Relaxed structures from a DFT study of a free-standing 1.64 nm diameter [111] nanowire of Mo (Im-3m); 37 atoms per repeat

They can include metastable forms, forms that only their symmetry keeps from distorting, and reference structures, such as a clean host or a free molecule. Many lattices were held, and may come from another functional.

A wire (37 Mo atoms), relaxed in PBEsol:
37
Lattice="2.7315 0 0 0 26.5 0 0 -13.25 22.9497" pbc="T F F"
Mo 0.87 5.377 4.953
Mo 1.861 7.873 4.953
Mo 2.72 2.927 5.069
Mo 0.011 10.323 5.069
Mo 0.87 1.601 7.133
Mo 1.832 4.091 7.086
Mo 0 6.625 7.055
Mo 0.9 9.159 7.086
Mo 1.861 11.649 7.133
Mo 1.861 0.353 9.294
Mo 0 2.798 9.265
Mo 0.927 5.365 9.293
Mo 1.804 7.885 9.293
Mo 0 10.452 9.265
Mo 0.87 12.897 9.294
Mo 0.011 -0.771 11.475
Mo 0.9 1.558 11.475
Mo 1.804 4.106 11.475
Mo 0 6.625 11.475
Mo 0.927 9.144 11.475
Mo 1.832 11.692 11.475
Mo 2.72 14.021 11.475
Mo 1.861 0.353 13.655
Mo 0 2.798 13.685
Mo 0.927 5.365 13.657
Mo 1.804 7.885 13.657
Mo 0 10.452 13.685
Mo 0.87 12.897 13.655
Mo 0.87 1.601 15.816
Mo 1.861 11.649 15.816
Mo 1.832 4.091 15.863
Mo 0 6.625 15.894
Mo 0.9 9.159 15.863
Mo 2.72 2.927 17.88
Mo 0.011 10.323 17.88
Mo 0.87 5.377 17.997
Mo 1.861 7.873 17.997

A wire (37 Mo atoms), relaxed in r2SCAN:
37
Lattice="2.7315 0 0 0 26.5 0 0 -13.25 22.9497" pbc="T F F"
Mo 0.872 5.361 4.881
Mo 1.859 7.889 4.881
Mo 0.004 2.885 4.998
Mo 2.727 10.365 4.997
Mo 1.835 4.063 7.038
Mo 0 6.625 7.005
Mo 0.896 9.187 7.038
Mo 0.872 1.547 7.083
Mo 1.859 11.703 7.083
Mo 0 2.754 9.24
Mo 0 10.496 9.24
Mo 1.859 0.282 9.273
Mo 0.927 5.353 9.272
Mo 1.805 7.897 9.272
Mo 0.872 12.967 9.273
Mo 2.727 -0.854 11.475
Mo 0.896 1.502 11.475
Mo 1.805 4.082 11.475
Mo 0 6.625 11.475
Mo 0.927 9.169 11.475
Mo 1.835 11.748 11.475
Mo 0.004 14.104 11.475
Mo 1.859 0.282 13.677
Mo 0 2.754 13.71
Mo 0.927 5.353 13.678
Mo 1.805 7.897 13.678
Mo 0 10.496 13.71
Mo 0.872 12.967 13.677
Mo 0.872 1.547 15.867
Mo 1.835 4.063 15.912
Mo 0 6.625 15.945
Mo 0.896 9.187 15.912
Mo 1.859 11.703 15.867
Mo 0.004 2.885 17.952
Mo 2.727 10.365 17.952
Mo 0.872 5.361 18.069
Mo 1.859 7.889 18.069
